Relaxed point defects in HfMn6Si6 (P6/mmm)

Each is one defect in a periodic cell, named by the atoms that it adds and removes. Nearby atoms may have rearranged, and its site needn't be the most stable one. Unless it was free, the lattice is the bulk crystal's, which may come from another functional.

One Hf vacancy (Hf7Mn48Si48), relaxed in r2SCAN:
103
Lattice="4.9596 -8.5903 0 -9.9192 0 0 0 0 -15.712" pbc="T T T"
Mn -1.241 -6.443 -13.768
Mn 1.241 -6.443 -13.768
Mn -4.96 -4.296 -13.768
Mn 0 -4.294 -13.768
Mn -6.2 -2.147 -13.768
Mn -3.719 -2.147 -13.768
Mn -3.711 -6.428 -13.736
Mn 3.711 -6.428 -13.736
Mn -1.248 -2.162 -13.736
Mn 1.248 -2.162 -13.736
Mn -7.423 0 -13.736
Mn -2.496 0 -13.736
Si 0 0 -13.18
Si -2.48 -4.295 -13.009
Si 2.48 -4.295 -13.009
Si -4.96 0 -13.009
Si -2.484 -7.161 -11.786
Si 2.484 -7.161 -11.786
Si -4.96 -5.731 -11.786
Si 0 -5.727 -11.797
Si -4.96 -2.863 -11.797
Si 0 -2.859 -11.786
Si -7.443 -1.429 -11.786
Si -2.476 -1.429 -11.786
Si -2.48 -4.295 -10.573
Si 2.48 -4.295 -10.573
Si -4.96 0 -10.573
Si 0 0 -10.626
Mn -3.72 -6.444 -9.815
Mn -1.239 -6.442 -9.818
Mn 1.239 -6.442 -9.818
Mn 3.72 -6.444 -9.815
Mn -4.96 -4.294 -9.818
Mn 0 -4.296 -9.818
Mn -6.199 -2.148 -9.818
Mn -3.72 -2.148 -9.818
Mn -1.239 -2.147 -9.815
Mn 1.239 -2.147 -9.815
Mn -7.441 0 -9.815
Mn -2.479 0 -9.815
Si -2.481 -7.159 -7.856
Si 2.481 -7.159 -7.856
Si -4.96 -5.729 -7.856
Si 0 -5.727 -7.856
Hf -2.48 -4.295 -7.856
Hf 2.48 -4.295 -7.856
Si -4.96 -2.863 -7.856
Si 0 -2.862 -7.856
Si -7.441 -1.431 -7.856
Si -2.478 -1.431 -7.856
Hf -4.96 0 -7.856
Hf 0 0 -7.856
Mn -3.72 -6.444 -5.897
Mn -1.239 -6.442 -5.894
Mn 1.239 -6.442 -5.894
Mn 3.72 -6.444 -5.897
Mn -4.96 -4.294 -5.894
Mn 0 -4.296 -5.894
Mn -6.199 -2.148 -5.894
Mn -3.72 -2.148 -5.894
Mn -1.239 -2.147 -5.897
Mn 1.239 -2.147 -5.897
Mn -7.441 0 -5.897
Mn -2.479 0 -5.897
Si -2.48 -4.295 -5.139
Si 2.48 -4.295 -5.139
Si -4.96 0 -5.139
Si 0 0 -5.086
Si -2.484 -7.161 -3.926
Si 2.484 -7.161 -3.926
Si -4.96 -5.731 -3.926
Si 0 -5.727 -3.915
Si -4.96 -2.863 -3.915
Si 0 -2.859 -3.926
Si -7.443 -1.43 -3.926
Si -2.476 -1.43 -3.926
Si -2.48 -4.295 -2.704
Si 2.48 -4.295 -2.704
Si -4.96 0 -2.704
Si 0 0 -2.533
Mn -3.711 -6.428 -1.976
Mn 3.711 -6.428 -1.976
Mn -1.248 -2.162 -1.976
Mn 1.248 -2.162 -1.976
Mn -7.423 0 -1.976
Mn -2.496 0 -1.976
Mn -1.241 -6.443 -1.944
Mn 1.241 -6.443 -1.944
Mn -4.96 -4.296 -1.944
Mn 0 -4.294 -1.944
Mn -6.2 -2.147 -1.944
Mn -3.719 -2.147 -1.944
Si -2.574 -7.213 0
Si 2.574 -7.213 0
Si -4.96 -5.836 0
Si 0 -5.727 0
Hf -2.48 -4.295 0
Hf 2.48 -4.295 0
Si -4.96 -2.863 0
Si 0 -2.754 0
Si -7.534 -1.377 0
Si -2.385 -1.377 0
Hf -4.96 0 0

One Mn vacancy (Hf8Mn47Si48, net moment 2.6 μB), relaxed in r2SCAN:
103
Lattice="4.9596 -8.5903 0 -9.9192 0 0 0 0 -15.712" pbc="T T T"
Si -2.48 -7.218 -15.678
Si 2.48 -7.156 -15.709
Si -4.959 -5.725 -15.707
Si 0 -5.725 -15.707
Hf -7.439 -4.286 -15.709
Hf -2.48 -4.305 -15.709
Si -4.96 -2.865 -15.707
Si 0 -2.865 -15.707
Si -7.439 -1.372 -15.678
Si -2.48 -1.434 -15.709
Mn -3.72 -6.506 -13.759
Mn -1.239 -6.506 -13.759
Mn 1.244 -6.435 -13.757
Mn 3.715 -6.435 -13.757
Mn -3.715 -2.155 -13.757
Mn -1.244 -2.155 -13.757
Mn -8.68 -2.085 -13.759
Mn -6.199 -2.085 -13.759
Mn -2.48 0 -13.751
Mn -4.96 -4.295 -13.748
Mn 0 -4.295 -13.748
Si -7.439 -4.278 -13.003
Si -2.48 -4.312 -13.003
Si -4.867 0 -13.002
Si -0.092 0 -13.002
Si -2.48 -7.176 -11.788
Si 2.48 -7.168 -11.788
Si -4.965 -5.729 -11.784
Si 0.006 -5.729 -11.784
Si -4.954 -2.861 -11.784
Si -0.006 -2.861 -11.784
Si -7.439 -1.414 -11.788
Si -2.48 -1.423 -11.788
Si -7.439 -4.288 -10.574
Si -2.48 -4.303 -10.574
Si -9.913 0 -10.574
Si -4.966 0 -10.574
Mn -7.439 0 -9.869
Mn -3.721 -6.442 -9.814
Mn -1.239 -6.442 -9.814
Mn 1.24 -6.443 -9.816
Mn 3.719 -6.443 -9.816
Mn -4.96 -4.295 -9.814
Mn 0 -4.295 -9.814
Mn -6.198 -2.148 -9.814
Mn -3.719 -2.147 -9.816
Mn -1.24 -2.147 -9.816
Mn 1.239 -2.148 -9.814
Mn -2.48 0 -9.812
Si -2.48 -7.179 -7.871
Si 2.48 -7.151 -7.857
Si -4.964 -5.726 -7.857
Si 0.005 -5.726 -7.857
Hf -7.439 -4.289 -7.86
Hf -2.48 -4.301 -7.86
Si -4.955 -2.865 -7.857
Si -0.005 -2.865 -7.857
Si -7.439 -1.411 -7.871
Si -2.48 -1.439 -7.857
Hf -4.953 0 -7.86
Hf -0.007 0 -7.86
Mn -3.719 -6.445 -5.902
Mn -1.241 -6.445 -5.902
Mn 1.241 -6.442 -5.896
Mn 3.719 -6.442 -5.896
Mn -4.96 -4.295 -5.897
Mn 0 -4.295 -5.897
Mn -8.678 -2.146 -5.902
Mn -6.2 -2.146 -5.902
Mn -3.719 -2.149 -5.896
Mn -1.241 -2.149 -5.896
Mn -7.439 0 -5.902
Mn -2.48 0 -5.899
Si -2.48 -4.296 -5.144
Si 2.48 -4.294 -5.144
Si -9.917 0 -5.143
Si -4.962 0 -5.143
Si -2.48 -7.181 -3.925
Si 2.48 -7.156 -3.925
Si -4.962 -5.727 -3.926
Si 0.002 -5.727 -3.926
Si -4.958 -2.863 -3.926
Si -0.002 -2.863 -3.926
Si -7.439 -1.409 -3.925
Si -2.48 -1.434 -3.925
Si -2.48 -4.288 -2.71
Si 2.48 -4.303 -2.71
Si -9.917 0 -2.71
Si -4.962 0 -2.71
Mn -6.197 -6.445 -1.954
Mn -3.715 -6.437 -1.958
Mn -1.245 -6.437 -1.958
Mn 1.238 -6.445 -1.954
Mn -4.96 -4.295 -1.958
Mn 0 -4.295 -1.958
Mn -8.674 -2.153 -1.958
Mn -6.205 -2.153 -1.958
Mn -3.722 -2.146 -1.954
Mn -1.238 -2.146 -1.954
Mn -2.48 0 -1.959
Mn -7.439 0 -1.929
Hf -4.936 0 -0.003
Hf -0.023 0 -0.003

One Si vacancy (Hf8Mn48Si47, net moment 1.4 μB), relaxed in r2SCAN:
103
Lattice="4.9596 -8.5903 0 -9.9192 0 0 0 0 -15.712" pbc="T T T"
Si -2.484 -7.156 -15.705
Si 2.484 -7.156 -15.705
Si -4.96 -5.727 -15.677
Hf -2.481 -4.296 -15.7
Hf 2.481 -4.296 -15.7
Si -4.96 -2.869 -15.705
Hf 0 0.001 -15.7
Mn -1.232 -6.446 -13.763
Mn 1.232 -6.446 -13.763
Mn 0 -4.296 -13.752
Mn -8.678 -2.147 -13.752
Mn -6.201 -2.139 -13.763
Mn -3.718 -2.139 -13.763
Mn -1.241 -2.147 -13.752
Mn -7.433 -0.005 -13.763
Mn -2.486 -0.005 -13.763
Mn -3.714 -6.446 -13.704
Mn 3.714 -6.446 -13.704
Mn -4.96 -4.288 -13.704
Si -2.473 -4.291 -12.986
Si 2.473 -4.291 -12.986
Si -4.96 0 -12.998
Si 0 -0.008 -12.986
Si -2.428 -7.189 -11.784
Si 2.428 -7.189 -11.784
Si 0 -5.733 -11.784
Si 0 -2.863 -11.784
Si -4.96 -2.803 -11.784
Si -7.434 -1.429 -11.784
Si -2.485 -1.429 -11.784
Si -2.473 -4.291 -10.582
Si 2.473 -4.291 -10.582
Si -4.96 0 -10.57
Si 0 -0.008 -10.582
Mn -3.714 -6.446 -9.864
Mn 3.714 -6.446 -9.864
Mn -4.96 -4.288 -9.864
Mn -1.232 -6.446 -9.805
Mn 1.232 -6.446 -9.805
Mn 0 -4.296 -9.816
Mn -8.678 -2.147 -9.816
Mn -6.201 -2.139 -9.805
Mn -3.718 -2.139 -9.805
Mn -1.241 -2.147 -9.816
Mn -7.433 -0.005 -9.805
Mn -2.486 -0.005 -9.805
Si -2.484 -7.156 -7.863
Si 2.484 -7.156 -7.863
Si -4.96 -5.727 -7.891
Si 0 -5.723 -7.853
Hf -2.481 -4.296 -7.868
Hf 2.481 -4.296 -7.868
Si -4.96 -2.869 -7.863
Si 0 -2.863 -7.858
Si -7.443 -1.434 -7.853
Si -2.476 -1.434 -7.853
Hf -4.96 0 -7.856
Hf 0 0.001 -7.868
Mn -2.479 -8.589 -5.896
Mn 2.479 -8.589 -5.896
Mn -6.198 -6.442 -5.91
Mn -3.721 -6.442 -5.91
Mn -1.241 -6.444 -5.896
Mn 1.241 -6.444 -5.896
Mn -4.96 -4.297 -5.91
Mn 0 -4.295 -5.897
Mn -6.198 -2.147 -5.896
Mn -3.721 -2.147 -5.896
Mn -1.24 -2.148 -5.897
Mn 1.24 -2.148 -5.897
Si -4.96 -8.588 -5.148
Si -7.437 -4.296 -5.148
Si -2.482 -4.296 -5.148
Si -4.96 0 -5.143
Si -2.491 -7.152 -3.928
Si 2.491 -7.152 -3.928
Si -4.96 -5.727 -3.928
Si 0 -5.726 -3.928
Si -4.96 -2.876 -3.928
Si 0 -2.863 -3.928
Si -7.44 -1.432 -3.928
Si -2.479 -1.432 -3.928
Si -4.96 -8.588 -2.708
Si -7.437 -4.296 -2.708
Si -2.482 -4.296 -2.708
Si -4.96 0 -2.713
Mn -2.479 -8.589 -1.96
Mn 2.479 -8.589 -1.96
Mn -1.241 -6.444 -1.96
Mn 1.241 -6.444 -1.96
Mn 0 -4.295 -1.959
Mn -6.198 -2.147 -1.96
Mn -3.721 -2.147 -1.96
Mn -1.24 -2.148 -1.959
Mn 1.24 -2.148 -1.959
Mn -6.198 -6.442 -1.946
Mn -3.721 -6.442 -1.946
Mn -4.96 -4.297 -1.946
Si 0 -5.723 -0.003
Si 0 -2.863 0.002
Si -7.443 -1.434 -0.003
Si -2.476 -1.434 -0.003
Hf -4.96 0 0
